Relaxed structures from a DFT study of O at the Σ11 (113)[1-10] symmetric tilt grain boundary in bcc Mo

They can include metastable forms and reference structures, such as a clean host or a free molecule. Learned potentials proposed many of the starting structures, and made any amorphous part.

A periodic cell (Mo168O), relaxed in r2SCAN with the first 24 atoms held:
169
Lattice="6.6838 7.3892 0 -6.6838 7.3892 0 0 0 27.1508" pbc="T T T"
Mo -1.114 4.393 0.204
Mo 3.342 4.393 0.204
Mo -5.57 7.175 0.159
Mo -1.114 7.175 0.159
Mo 3.342 7.175 0.159
Mo 1.114 11.782 0.204
Mo -1.114 1.754 0.411
Mo -3.342 9.143 0.411
Mo 1.114 9.143 0.411
Mo -3.342 6.43 1.465
Mo 1.114 6.43 1.465
Mo 5.57 6.43 1.465
Mo -3.342 3.718 1.669
Mo 1.114 3.717 1.669
Mo -1.114 11.107 1.669
Mo -5.57 8.432 25.178
Mo -1.114 8.432 25.178
Mo 3.342 8.432 25.178
Mo 1.114 3.627 25.896
Mo -1.114 11.016 25.896
Mo 3.342 11.016 25.896
Mo -3.342 6.364 26.037
Mo 1.114 6.364 26.037
Mo 5.57 6.364 26.037
Mo -5.569 8.528 2.282
Mo -1.115 8.529 2.28
Mo 3.344 8.529 2.28
Mo 3.341 5.731 2.749
Mo -1.115 5.731 2.751
Mo 1.113 13.122 2.752
Mo -1.114 3.091 3.088
Mo -3.343 10.479 3.089
Mo 1.113 10.483 3.085
Mo 1.115 7.816 3.649
Mo -3.344 7.811 3.655
Mo 5.571 7.813 3.655
Mo -3.341 5.071 4.149
Mo 1.114 5.069 4.146
Mo -1.115 12.461 4.148
Mo 1.113 2.429 4.575
Mo -1.116 9.823 4.567
Mo 3.344 9.825 4.567
Mo -5.57 7.12 5.074
Mo -1.115 7.121 5.07
Mo 3.346 7.12 5.067
Mo 3.342 4.434 5.546
Mo 1.114 11.829 5.548
Mo -1.114 4.435 5.552
Mo -1.111 1.77 5.997
Mo -3.342 9.16 6
Mo 1.116 9.167 5.981
Mo -3.346 6.468 6.487
Mo 1.115 6.47 6.467
Mo 5.578 6.465 6.482
Mo -3.341 3.78 6.971
Mo 1.117 3.773 6.967
Mo -1.109 11.169 6.967
Mo -1.12 8.494 7.431
Mo 3.346 8.494 7.425
Mo -5.565 8.49 7.455
Mo -1.12 5.787 7.922
Mo 3.357 5.79 7.914
Mo 1.116 13.178 7.941
Mo -1.11 3.119 8.394
Mo -3.344 10.512 8.39
Mo 1.113 10.526 8.38
Mo 1.114 7.862 8.799
Mo -3.347 7.836 8.852
Mo 5.581 7.839 8.851
Mo 1.135 5.152 9.291
Mo -3.339 5.125 9.361
Mo -1.121 12.503 9.367
Mo 1.16 2.525 9.828
Mo -1.107 9.888 9.8
Mo 3.34 9.887 9.801
Mo -1.121 7.132 10.215
Mo 3.348 7.135 10.204
Mo -5.569 7.13 10.287
Mo -1.072 4.492 10.904
Mo 3.338 4.477 10.917
Mo 1.116 11.844 10.893
Mo -1.218 1.734 11.157
Mo -3.279 9.204 11.181
Mo 1.115 9.211 11.173
Mo 1.128 6.464 11.497
Mo -3.341 6.385 11.609
Mo 5.576 6.38 11.613
O 0.336 3.018 11.737
Mo -3.35 3.8 12.312
Mo -1.102 11.186 12.331
Mo -1.096 8.444 12.453
Mo 3.324 8.429 12.459
Mo -5.567 8.575 12.474
Mo 1.108 4.506 13.016
Mo 1.115 7.578 13.711
Mo -3.348 7.656 13.723
Mo 5.59 7.654 13.724
Mo -3.261 10.372 13.814
Mo 1.117 10.394 13.777
Mo -1.233 2.977 13.889
Mo 1.127 13.019 13.968
Mo -1.158 5.614 14.117
Mo 3.397 5.599 14.079
Mo -5.558 8.3 15.038
Mo -1.092 8.316 15.042
Mo 3.331 8.296 15.048
Mo -1.08 11.026 15.259
Mo 3.326 11.024 15.251
Mo 1.123 3.581 15.362
Mo -3.341 6.244 15.853
Mo 1.12 6.206 15.853
Mo 5.586 6.243 15.853
Mo -1.123 1.626 16.348
Mo 1.121 9.009 16.337
Mo -3.318 9.016 16.353
Mo -1.127 4.285 16.718
Mo 3.371 4.278 16.698
Mo 1.115 11.669 16.687
Mo -1.105 6.948 17.245
Mo 3.345 6.943 17.244
Mo -5.566 6.95 17.24
Mo 1.12 2.292 17.747
Mo -1.101 9.687 17.738
Mo 3.34 9.688 17.738
Mo -3.346 4.949 18.158
Mo 1.12 4.948 18.174
Mo -1.101 12.339 18.159
Mo 1.118 7.647 18.665
Mo 5.571 7.65 18.671
Mo -3.334 7.651 18.669
Mo -1.113 2.951 19.146
Mo -3.333 10.342 19.146
Mo 1.118 10.341 19.14
Mo -1.112 5.621 19.594
Mo 3.347 5.62 19.591
Mo 1.118 13.012 19.593
Mo -5.566 8.318 20.071
Mo -1.109 8.316 20.073
Mo 3.344 8.315 20.073
Mo 1.117 3.623 20.563
Mo -1.108 11.011 20.558
Mo 3.343 11.011 20.558
Mo -3.34 6.306 21.034
Mo 1.117 6.307 21.038
Mo 5.574 6.306 21.032
Mo -1.112 1.623 21.522
Mo -3.338 9.012 21.521
Mo 1.118 9.011 21.519
Mo -1.113 4.29 21.979
Mo 3.346 4.29 21.979
Mo 1.115 11.678 21.977
Mo -5.569 6.969 22.437
Mo -1.112 6.968 22.436
Mo 3.344 6.967 22.436
Mo 1.115 2.301 22.942
Mo -1.111 9.689 22.942
Mo 3.344 9.69 22.941
Mo -3.342 4.927 23.39
Mo 1.115 4.927 23.392
Mo -1.113 12.315 23.391
Mo -3.341 7.686 23.832
Mo 1.116 7.686 23.833
Mo 5.571 7.686 23.832
Mo -1.114 2.969 24.478
Mo -3.341 10.357 24.478
Mo 1.114 10.357 24.478
Mo -1.113 5.616 24.771
Mo 3.343 5.617 24.771
Mo 1.116 13.005 24.77

A periodic cell (Mo167O), relaxed in r2SCAN with the first 24 atoms held:
168
Lattice="6.6838 7.3892 0 -6.6838 7.3892 0 0 0 27.1508" pbc="T T T"
Mo -1.114 4.393 0.204
Mo 3.342 4.393 0.204
Mo -5.57 7.175 0.159
Mo -1.114 7.175 0.159
Mo 3.342 7.175 0.159
Mo 1.114 11.782 0.204
Mo -1.114 1.754 0.411
Mo -3.342 9.143 0.411
Mo 1.114 9.143 0.411
Mo -3.342 6.43 1.465
Mo 1.114 6.43 1.465
Mo 5.57 6.43 1.465
Mo -3.342 3.718 1.669
Mo 1.114 3.717 1.669
Mo -1.114 11.107 1.669
Mo -5.57 8.432 25.178
Mo -1.114 8.432 25.178
Mo 3.342 8.432 25.178
Mo 1.114 3.627 25.896
Mo -1.114 11.016 25.896
Mo 3.342 11.016 25.896
Mo -3.342 6.364 26.037
Mo 1.114 6.364 26.037
Mo 5.57 6.364 26.037
Mo -5.57 8.521 2.297
Mo -1.115 8.521 2.297
Mo 3.34 8.523 2.294
Mo -1.116 5.724 2.762
Mo 3.34 5.724 2.762
Mo 1.114 13.114 2.763
Mo -1.116 3.085 3.099
Mo -3.343 10.473 3.102
Mo 1.112 10.474 3.101
Mo -3.342 7.8 3.675
Mo 1.112 7.802 3.668
Mo 5.57 7.802 3.666
Mo -3.344 5.063 4.165
Mo 1.111 5.06 4.162
Mo -1.114 12.449 4.161
Mo 1.115 2.42 4.588
Mo -1.115 9.809 4.589
Mo 3.342 9.811 4.584
Mo -5.571 7.105 5.097
Mo -1.115 7.104 5.097
Mo 3.342 7.107 5.089
Mo -1.117 4.422 5.571
Mo 3.34 4.421 5.567
Mo 1.115 11.812 5.572
Mo -1.115 1.756 6.018
Mo -3.343 9.14 6.029
Mo 1.112 9.145 6.021
Mo -3.341 6.449 6.521
Mo 1.112 6.451 6.505
Mo 5.573 6.451 6.503
Mo -3.342 3.768 6.997
Mo 1.111 3.759 6.995
Mo -1.114 11.149 6.992
Mo -5.57 8.464 7.474
Mo -1.115 8.466 7.473
Mo 3.341 8.472 7.465
Mo -1.12 5.767 7.971
Mo 3.338 5.768 7.951
Mo 1.123 13.159 7.976
Mo -1.119 3.105 8.416
Mo -3.342 10.487 8.418
Mo 1.122 10.496 8.419
Mo -3.341 7.804 8.911
Mo 1.105 7.812 8.875
Mo 5.57 7.814 8.868
Mo -3.336 5.114 9.433
Mo 1.106 5.095 9.38
Mo -1.11 12.486 9.372
Mo 1.108 2.461 9.834
Mo -1.11 9.858 9.84
Mo 3.339 9.873 9.825
Mo -5.547 7.097 10.306
Mo -1.126 7.106 10.292
Mo 3.334 7.109 10.265
Mo -1.131 4.449 10.926
Mo 3.342 4.443 10.892
Mo 1.127 11.848 10.93
Mo -1.11 1.783 11.201
Mo -3.364 9.181 11.225
Mo 1.1 9.18 11.206
Mo 1.119 6.37 11.64
Mo 5.561 6.363 11.605
Mo -3.347 6.479 11.931
Mo -3.346 3.809 12.334
Mo 1.125 3.77 12.312
Mo -1.113 11.174 12.325
Mo -5.555 8.412 12.495
Mo -1.204 8.436 12.485
Mo 3.338 8.439 12.467
O -2.302 7.029 13.744
Mo 5.547 7.608 13.731
Mo 1.12 7.68 13.743
Mo -1.092 2.961 13.763
Mo -0.9 5.561 13.848
Mo -3.336 10.412 13.77
Mo 1.092 10.399 13.776
Mo 3.317 5.625 13.971
Mo 1.137 13.086 14.042
Mo -5.535 8.334 14.992
Mo -1.2 8.376 15.036
Mo 3.347 8.378 15.044
Mo -3.326 3.704 15.207
Mo 1.134 3.668 15.239
Mo -1.114 11.068 15.238
Mo -3.343 6.329 15.527
Mo 1.12 6.277 15.835
Mo 5.568 6.269 15.859
Mo -1.098 1.677 16.315
Mo -3.356 9.077 16.294
Mo 1.11 9.079 16.322
Mo -1.122 4.341 16.617
Mo 1.137 11.73 16.626
Mo 3.345 4.332 16.663
Mo -5.537 6.99 17.179
Mo -1.118 6.999 17.211
Mo 3.344 7.002 17.225
Mo 1.115 2.345 17.695
Mo -1.104 9.744 17.7
Mo 3.35 9.755 17.713
Mo -3.333 5.004 18.089
Mo 1.115 4.99 18.137
Mo -1.103 12.384 18.14
Mo -3.335 7.685 18.597
Mo 1.113 7.697 18.634
Mo 5.579 7.696 18.636
Mo -1.111 2.994 19.106
Mo -3.336 10.378 19.105
Mo 1.127 10.387 19.109
Mo -1.113 5.66 19.546
Mo 1.127 13.051 19.538
Mo 3.344 5.66 19.562
Mo -5.565 8.351 20.039
Mo -1.109 8.354 20.045
Mo 3.349 8.358 20.049
Mo 1.117 3.654 20.528
Mo -1.11 11.046 20.532
Mo 3.348 11.051 20.53
Mo -3.337 6.336 20.995
Mo 1.117 6.339 21.011
Mo 5.577 6.339 21.011
Mo -1.109 1.649 21.497
Mo -3.338 9.032 21.486
Mo 1.117 9.04 21.493
Mo -1.112 4.316 21.951
Mo 3.345 4.314 21.955
Mo 1.119 11.707 21.953
Mo -5.567 6.99 22.409
Mo -1.111 6.991 22.41
Mo 3.345 6.992 22.416
Mo 1.118 2.317 22.927
Mo -1.111 9.707 22.929
Mo 3.345 9.709 22.931
Mo -3.341 4.948 23.369
Mo 1.113 4.945 23.372
Mo -1.111 12.334 23.374
Mo -3.34 7.697 23.818
Mo 1.114 7.7 23.825
Mo 5.573 7.699 23.825
Mo -1.115 2.981 24.461
Mo -3.342 10.367 24.46
Mo 1.115 10.369 24.459
Mo -1.113 5.624 24.759
Mo 3.343 5.624 24.759
Mo 1.117 13.014 24.759

A periodic cell (Mo168O), relaxed in r2SCAN with the first 24 atoms held:
169
Lattice="6.6838 7.3892 0 -6.6838 7.3892 0 0 0 27.1508" pbc="T T T"
Mo -1.114 4.393 0.204
Mo 3.342 4.393 0.204
Mo -5.57 7.175 0.159
Mo -1.114 7.175 0.159
Mo 3.342 7.175 0.159
Mo 1.114 11.782 0.204
Mo -1.114 1.754 0.411
Mo -3.342 9.143 0.411
Mo 1.114 9.143 0.411
Mo -3.342 6.43 1.465
Mo 1.114 6.43 1.465
Mo 5.57 6.43 1.465
Mo -3.342 3.718 1.669
Mo 1.114 3.717 1.669
Mo -1.114 11.107 1.669
Mo -5.57 8.432 25.178
Mo -1.114 8.432 25.178
Mo 3.342 8.432 25.178
Mo 1.114 3.627 25.896
Mo -1.114 11.016 25.896
Mo 3.342 11.016 25.896
Mo -3.342 6.364 26.037
Mo 1.114 6.364 26.037
Mo 5.57 6.364 26.037
Mo -5.566 8.513 2.284
Mo -1.11 8.514 2.283
Mo 3.346 8.513 2.284
Mo 3.345 5.712 2.749
Mo 1.117 13.102 2.749
Mo -1.11 5.712 2.75
Mo -1.11 3.066 3.083
Mo -3.338 10.455 3.084
Mo 1.118 10.456 3.083
Mo -3.335 7.782 3.657
Mo 1.122 7.782 3.657
Mo 5.577 7.781 3.659
Mo -3.335 5.036 4.142
Mo 1.121 5.035 4.142
Mo -1.107 12.425 4.141
Mo 1.124 2.394 4.567
Mo -1.104 9.784 4.566
Mo 3.352 9.784 4.566
Mo -5.56 7.075 5.069
Mo -1.104 7.075 5.066
Mo 3.352 7.075 5.069
Mo -1.102 4.387 5.543
Mo 3.353 4.388 5.542
Mo 1.125 11.778 5.54
Mo -1.101 1.716 5.997
Mo -3.33 9.106 5.997
Mo 1.127 9.106 5.997
Mo -3.328 6.408 6.479
Mo 1.129 6.408 6.481
Mo 5.584 6.406 6.484
Mo -3.328 3.718 6.959
Mo 1.129 3.714 6.961
Mo -1.099 11.107 6.958
Mo -5.552 8.416 7.439
Mo -1.098 8.417 7.434
Mo 3.359 8.417 7.435
Mo -1.096 5.717 7.916
Mo 3.359 5.716 7.923
Mo 1.13 13.11 7.925
Mo -1.093 3.044 8.38
Mo -3.32 10.435 8.378
Mo 1.134 10.436 8.373
Mo -3.319 7.748 8.85
Mo 1.136 7.745 8.85
Mo 5.588 7.747 8.852
Mo -3.323 5.041 9.344
Mo 1.139 5.034 9.35
Mo -1.092 12.427 9.355
Mo 1.141 2.388 9.787
Mo -1.09 9.791 9.77
Mo 3.365 9.787 9.776
Mo -5.545 7.043 10.266
Mo -1.086 7.04 10.252
Mo 3.373 7.044 10.259
Mo -1.093 4.359 10.809
Mo 3.37 4.366 10.841
Mo 1.142 11.761 10.836
Mo -1.081 1.716 11.178
Mo -3.31 9.108 11.176
Mo 1.16 9.118 11.165
Mo -3.322 6.328 11.64
Mo 1.138 6.305 11.644
Mo 5.601 6.316 11.633
Mo -3.309 3.725 12.256
Mo 1.147 3.698 12.252
Mo -1.087 11.112 12.263
Mo -1.052 8.437 12.413
Mo -5.52 8.391 12.488
Mo 3.388 8.402 12.461
Mo -0.985 5.671 13.354
Mo 3.335 5.671 13.488
Mo 1.176 13.063 13.5
Mo -1.091 3.031 13.711
Mo -3.312 10.377 13.728
Mo 1.135 10.424 13.716
Mo -3.236 7.617 13.803
Mo 5.604 7.613 13.779
Mo 1.194 7.655 13.769
O -1.83 6.603 15.006
Mo -1.005 8.513 15.011
Mo -5.552 8.396 15.059
Mo 3.371 8.406 15.059
Mo 1.124 3.762 15.189
Mo 3.329 11.057 15.194
Mo -1.1 11.183 15.185
Mo 1.152 6.341 15.908
Mo 5.557 6.337 15.93
Mo -3.606 6.23 15.987
Mo -1.109 1.747 16.331
Mo 1.127 9.131 16.343
Mo -3.349 9.164 16.324
Mo -1.133 4.35 16.643
Mo 3.331 4.394 16.623
Mo 1.07 11.759 16.632
Mo -1.169 7.053 17.229
Mo 3.334 7.048 17.265
Mo -5.619 7.071 17.309
Mo 1.107 2.427 17.712
Mo -1.128 9.803 17.703
Mo 3.32 9.787 17.73
Mo 1.096 5.046 18.15
Mo -3.372 5.019 18.2
Mo -1.134 12.431 18.17
Mo 1.086 7.74 18.664
Mo -3.363 7.751 18.661
Mo 5.554 7.758 18.688
Mo -1.126 3.041 19.126
Mo -3.354 10.423 19.13
Mo 1.093 10.41 19.143
Mo -1.13 5.698 19.569
Mo 3.326 5.693 19.58
Mo 1.093 13.078 19.597
Mo -5.584 8.403 20.085
Mo -1.133 8.384 20.053
Mo 3.333 8.392 20.075
Mo 1.102 3.69 20.547
Mo -1.129 11.072 20.55
Mo 3.33 11.074 20.557
Mo -3.355 6.37 21.036
Mo 1.101 6.371 21.029
Mo 5.556 6.368 21.042
Mo -1.124 1.683 21.528
Mo -3.353 9.069 21.52
Mo 1.101 9.064 21.517
Mo -1.121 4.34 21.97
Mo 3.331 4.339 21.97
Mo 1.102 11.726 21.978
Mo -5.579 7.012 22.432
Mo -1.124 7.012 22.424
Mo 3.332 7.012 22.43
Mo 1.109 2.342 22.945
Mo -1.123 9.723 22.935
Mo 3.333 9.728 22.944
Mo -3.35 4.961 23.387
Mo 1.106 4.962 23.384
Mo -1.122 12.349 23.388
Mo -3.347 7.716 23.838
Mo 1.108 7.716 23.837
Mo 5.565 7.718 23.839
Mo -1.118 2.994 24.474
Mo -3.345 10.381 24.473
Mo 1.11 10.38 24.47
Mo -1.116 5.634 24.767
Mo 3.339 5.634 24.768
Mo 1.112 13.022 24.771

A periodic cell (Mo168O), relaxed in r2SCAN with the first 24 atoms held:
169
Lattice="6.6838 7.3892 0 -6.6838 7.3892 0 0 0 27.1508" pbc="T T T"
Mo -1.114 4.393 0.204
Mo 3.342 4.393 0.204
Mo -5.57 7.175 0.159
Mo -1.114 7.175 0.159
Mo 3.342 7.175 0.159
Mo 1.114 11.782 0.204
Mo -1.114 1.754 0.411
Mo -3.342 9.143 0.411
Mo 1.114 9.143 0.411
Mo -3.342 6.43 1.465
Mo 1.114 6.43 1.465
Mo 5.57 6.43 1.465
Mo -3.342 3.718 1.669
Mo 1.114 3.717 1.669
Mo -1.114 11.107 1.669
Mo -5.57 8.432 25.178
Mo -1.114 8.432 25.178
Mo 3.342 8.432 25.178
Mo 1.114 3.627 25.896
Mo -1.114 11.016 25.896
Mo 3.342 11.016 25.896
Mo -3.342 6.364 26.037
Mo 1.114 6.364 26.037
Mo 5.57 6.364 26.037
Mo -5.57 8.522 2.282
Mo -1.114 8.523 2.281
Mo 3.342 8.523 2.281
Mo -1.114 5.722 2.747
Mo 3.341 5.722 2.747
Mo 1.113 13.111 2.745
Mo -1.116 3.081 3.082
Mo -3.342 10.47 3.082
Mo 1.113 10.47 3.084
Mo 1.114 7.802 3.65
Mo -3.342 7.801 3.652
Mo 5.57 7.801 3.652
Mo -3.343 5.054 4.142
Mo 1.113 5.054 4.141
Mo -1.114 12.444 4.142
Mo 1.115 2.416 4.563
Mo -1.113 9.805 4.567
Mo 3.343 9.805 4.567
Mo -5.57 7.102 5.069
Mo -1.114 7.101 5.065
Mo 3.342 7.101 5.065
Mo -1.113 4.414 5.541
Mo 3.341 4.414 5.541
Mo 1.114 11.804 5.54
Mo -1.115 1.749 5.987
Mo -3.341 9.138 5.987
Mo 1.114 9.137 5.99
Mo -3.339 6.442 6.472
Mo 1.116 6.446 6.465
Mo 5.571 6.441 6.472
Mo -3.34 3.748 6.959
Mo 1.115 3.747 6.962
Mo -1.114 11.137 6.959
Mo -5.569 8.458 7.421
Mo -1.111 8.456 7.436
Mo 3.341 8.457 7.436
Mo -1.113 5.756 7.916
Mo 3.344 5.756 7.915
Mo 1.115 13.138 7.909
Mo -1.111 3.088 8.378
Mo -3.341 10.477 8.377
Mo 1.117 10.479 8.379
Mo -3.335 7.8 8.825
Mo 1.115 7.805 8.834
Mo 5.566 7.8 8.824
Mo -3.343 5.079 9.344
Mo 1.116 5.11 9.312
Mo -1.109 12.468 9.343
Mo 1.116 2.447 9.811
Mo -1.107 9.845 9.798
Mo 3.341 9.845 9.797
Mo -5.568 7.075 10.202
Mo -1.111 7.088 10.236
Mo 3.343 7.088 10.237
Mo -1.112 4.416 10.866
Mo 3.345 4.416 10.864
Mo 1.117 11.81 10.876
Mo -1.123 1.755 11.169
Mo -3.328 9.145 11.168
Mo 1.117 9.177 11.179
Mo -3.331 6.342 11.583
Mo 5.564 6.342 11.581
Mo 1.116 6.381 11.584
Mo 1.117 3.846 12.137
Mo -3.327 3.764 12.337
Mo -1.123 11.154 12.337
Mo -5.57 8.273 12.425
Mo -1.107 8.416 12.451
Mo 3.34 8.419 12.452
O 1.112 2.625 13.749
Mo -3.304 7.569 13.726
Mo 1.119 7.627 13.734
Mo 5.538 7.56 13.726
Mo -1.158 2.992 13.781
Mo -3.292 10.385 13.779
Mo 1.116 10.396 13.784
Mo -1.129 5.654 14.013
Mo 3.357 5.656 14.006
Mo 1.116 13.044 14.116
Mo -1.107 8.367 15.045
Mo 3.343 8.367 15.046
Mo -5.567 8.279 15.061
Mo -1.127 11.064 15.24
Mo 3.359 11.063 15.241
Mo 1.118 3.774 15.413
Mo -3.333 6.265 15.883
Mo 1.116 6.303 15.892
Mo 5.565 6.265 15.887
Mo -1.118 1.662 16.344
Mo -3.334 9.052 16.345
Mo 1.116 9.082 16.336
Mo -1.107 4.323 16.693
Mo 3.34 4.324 16.693
Mo 1.117 11.705 16.687
Mo -5.568 6.979 17.261
Mo -1.111 6.997 17.252
Mo 3.343 6.997 17.252
Mo 1.117 2.344 17.724
Mo -1.111 9.735 17.738
Mo 3.344 9.735 17.739
Mo -3.343 4.982 18.167
Mo 1.115 5.014 18.209
Mo -1.11 12.371 18.168
Mo -3.341 7.692 18.675
Mo 1.115 7.698 18.671
Mo 5.572 7.692 18.676
Mo -1.111 2.987 19.143
Mo -3.342 10.377 19.144
Mo 1.116 10.379 19.144
Mo -1.114 5.657 19.597
Mo 3.345 5.657 19.597
Mo 1.115 13.04 19.594
Mo -5.569 8.35 20.085
Mo -1.113 8.35 20.077
Mo 3.343 8.35 20.077
Mo 1.115 3.649 20.561
Mo -1.113 11.04 20.562
Mo 3.343 11.04 20.562
Mo -3.341 6.335 21.038
Mo 1.114 6.341 21.048
Mo 5.571 6.335 21.037
Mo -1.114 1.649 21.526
Mo -3.341 9.038 21.526
Mo 1.116 9.037 21.523
Mo -1.113 4.313 21.98
Mo 3.341 4.313 21.98
Mo 1.114 11.704 21.98
Mo -5.57 6.99 22.431
Mo -1.113 6.989 22.437
Mo 3.343 6.989 22.438
Mo 1.115 2.319 22.948
Mo -1.113 9.709 22.945
Mo 3.343 9.709 22.945
Mo -3.343 4.943 23.392
Mo 1.113 4.943 23.393
Mo -1.114 12.332 23.393
Mo -3.342 7.701 23.837
Mo 1.113 7.702 23.84
Mo 5.57 7.7 23.837
Mo -1.115 2.978 24.478
Mo -3.341 10.368 24.478
Mo 1.114 10.368 24.476
Mo -1.113 5.624 24.772
Mo 3.342 5.624 24.772
Mo 1.115 13.013 24.773

A periodic cell (Mo168O), relaxed in r2SCAN with the first 24 atoms held:
169
Lattice="6.6838 7.3892 0 -6.6838 7.3892 0 0 0 27.1508" pbc="T T T"
Mo -1.114 4.393 0.204
Mo 3.342 4.393 0.204
Mo -5.57 7.175 0.159
Mo -1.114 7.175 0.159
Mo 3.342 7.175 0.159
Mo 1.114 11.782 0.204
Mo -1.114 1.754 0.411
Mo -3.342 9.143 0.411
Mo 1.114 9.143 0.411
Mo -3.342 6.43 1.465
Mo 1.114 6.43 1.465
Mo 5.57 6.43 1.465
Mo -3.342 3.718 1.669
Mo 1.114 3.717 1.669
Mo -1.114 11.107 1.669
Mo -5.57 8.432 25.178
Mo -1.114 8.432 25.178
Mo 3.342 8.432 25.178
Mo 1.114 3.627 25.896
Mo -1.114 11.016 25.896
Mo 3.342 11.016 25.896
Mo -3.342 6.364 26.037
Mo 1.114 6.364 26.037
Mo 5.57 6.364 26.037
Mo -5.576 8.523 2.282
Mo -1.12 8.523 2.284
Mo 3.337 8.522 2.282
Mo 1.109 13.113 2.748
Mo -1.119 5.725 2.751
Mo 3.336 5.724 2.751
Mo -1.122 3.084 3.085
Mo -3.349 10.472 3.087
Mo 1.106 10.471 3.088
Mo -3.35 7.802 3.654
Mo 1.104 7.801 3.655
Mo 5.562 7.803 3.653
Mo -3.353 5.057 4.144
Mo 1.103 5.058 4.147
Mo -1.125 12.445 4.144
Mo 1.105 2.422 4.566
Mo -1.126 9.804 4.577
Mo 3.329 9.808 4.566
Mo -5.582 7.103 5.067
Mo -1.127 7.102 5.075
Mo 3.329 7.104 5.069
Mo -1.125 4.418 5.547
Mo 3.328 4.418 5.546
Mo 1.099 11.804 5.539
Mo -1.128 1.756 5.988
Mo -3.358 9.142 5.996
Mo 1.097 9.137 5.998
Mo -3.357 6.448 6.477
Mo 1.098 6.448 6.484
Mo 5.552 6.446 6.47
Mo -3.357 3.752 6.959
Mo 1.098 3.759 6.97
Mo -1.133 11.141 6.967
Mo -5.589 8.475 7.423
Mo 3.329 8.462 7.435
Mo -1.137 8.454 7.457
Mo -1.135 5.765 7.939
Mo 3.322 5.762 7.926
Mo 1.089 13.146 7.91
Mo -1.13 3.104 8.393
Mo -3.357 10.486 8.388
Mo 1.09 10.473 8.376
Mo 5.549 7.819 8.825
Mo -3.368 7.812 8.853
Mo 1.08 7.8 8.85
Mo -3.376 5.074 9.31
Mo -1.137 12.488 9.339
Mo 1.091 5.102 9.362
Mo 1.101 2.482 9.806
Mo 3.314 9.842 9.788
Mo -1.132 9.858 9.815
Mo -5.622 7.128 10.193
Mo 3.33 7.101 10.238
Mo -1.176 7.107 10.279
Mo -1.139 4.399 10.877
Mo 3.328 4.44 10.892
Mo 1.069 11.805 10.887
Mo -1.113 1.79 11.183
Mo -3.352 9.207 11.191
Mo 1.12 9.171 11.173
Mo -3.617 6.268 11.518
Mo 1.149 6.379 11.594
Mo 5.555 6.375 11.57
Mo 1.12 3.795 12.325
Mo 3.326 11.084 12.327
Mo -1.105 11.221 12.331
O -1.82 6.618 12.482
Mo -5.558 8.423 12.456
Mo 3.364 8.432 12.455
Mo -1.015 8.546 12.504
Mo -3.235 7.616 13.703
Mo 5.6 7.612 13.726
Mo 1.186 7.651 13.738
Mo -1.095 3.024 13.801
Mo -3.319 10.376 13.787
Mo 1.132 10.42 13.798
Mo 3.334 5.664 14.044
Mo 1.173 13.058 14.035
Mo -0.997 5.658 14.143
Mo -5.52 8.357 15.021
Mo 3.383 8.367 15.05
Mo -1.052 8.402 15.101
Mo -1.09 11.075 15.25
Mo -3.312 3.691 15.258
Mo 1.141 3.666 15.26
Mo -3.323 6.288 15.86
Mo 1.131 6.266 15.858
Mo 5.597 6.277 15.866
Mo -1.086 1.673 16.334
Mo -3.314 9.065 16.337
Mo 1.157 9.075 16.35
Mo -1.097 4.312 16.704
Mo 3.365 4.32 16.674
Mo 1.138 11.716 16.678
Mo -5.548 6.993 17.24
Mo 3.369 6.993 17.247
Mo -1.089 6.99 17.256
Mo 1.137 2.336 17.727
Mo -1.093 9.74 17.745
Mo 3.363 9.736 17.738
Mo -3.326 4.988 18.168
Mo 1.135 4.981 18.162
Mo -1.096 12.375 18.156
Mo -3.322 7.69 18.662
Mo 1.133 7.687 18.662
Mo 5.585 7.689 18.66
Mo -1.096 2.984 19.136
Mo -3.323 10.376 19.138
Mo 1.131 10.377 19.143
Mo -1.1 5.653 19.592
Mo 3.356 5.651 19.584
Mo 1.126 13.046 19.582
Mo -5.555 8.35 20.071
Mo -1.1 8.35 20.076
Mo 3.357 8.349 20.074
Mo 1.127 3.648 20.555
Mo -1.101 11.041 20.559
Mo 3.353 11.04 20.557
Mo -3.331 6.335 21.034
Mo 1.125 6.335 21.033
Mo 5.581 6.333 21.029
Mo -1.103 1.646 21.518
Mo -3.332 9.036 21.518
Mo 1.125 9.036 21.518
Mo -1.104 4.312 21.973
Mo 3.351 4.313 21.974
Mo 1.123 11.703 21.977
Mo -5.562 6.987 22.431
Mo -1.106 6.988 22.434
Mo 3.35 6.987 22.431
Mo 1.122 2.318 22.943
Mo -1.106 9.707 22.943
Mo 3.35 9.708 22.943
Mo -3.338 4.943 23.389
Mo 1.119 4.942 23.388
Mo -1.109 12.332 23.39
Mo -3.338 7.699 23.835
Mo 1.119 7.699 23.835
Mo 5.575 7.699 23.833
Mo -1.112 2.977 24.475
Mo -3.34 10.367 24.473
Mo 1.116 10.367 24.474
Mo -1.11 5.623 24.768
Mo 3.345 5.624 24.769
Mo 1.117 13.014 24.77
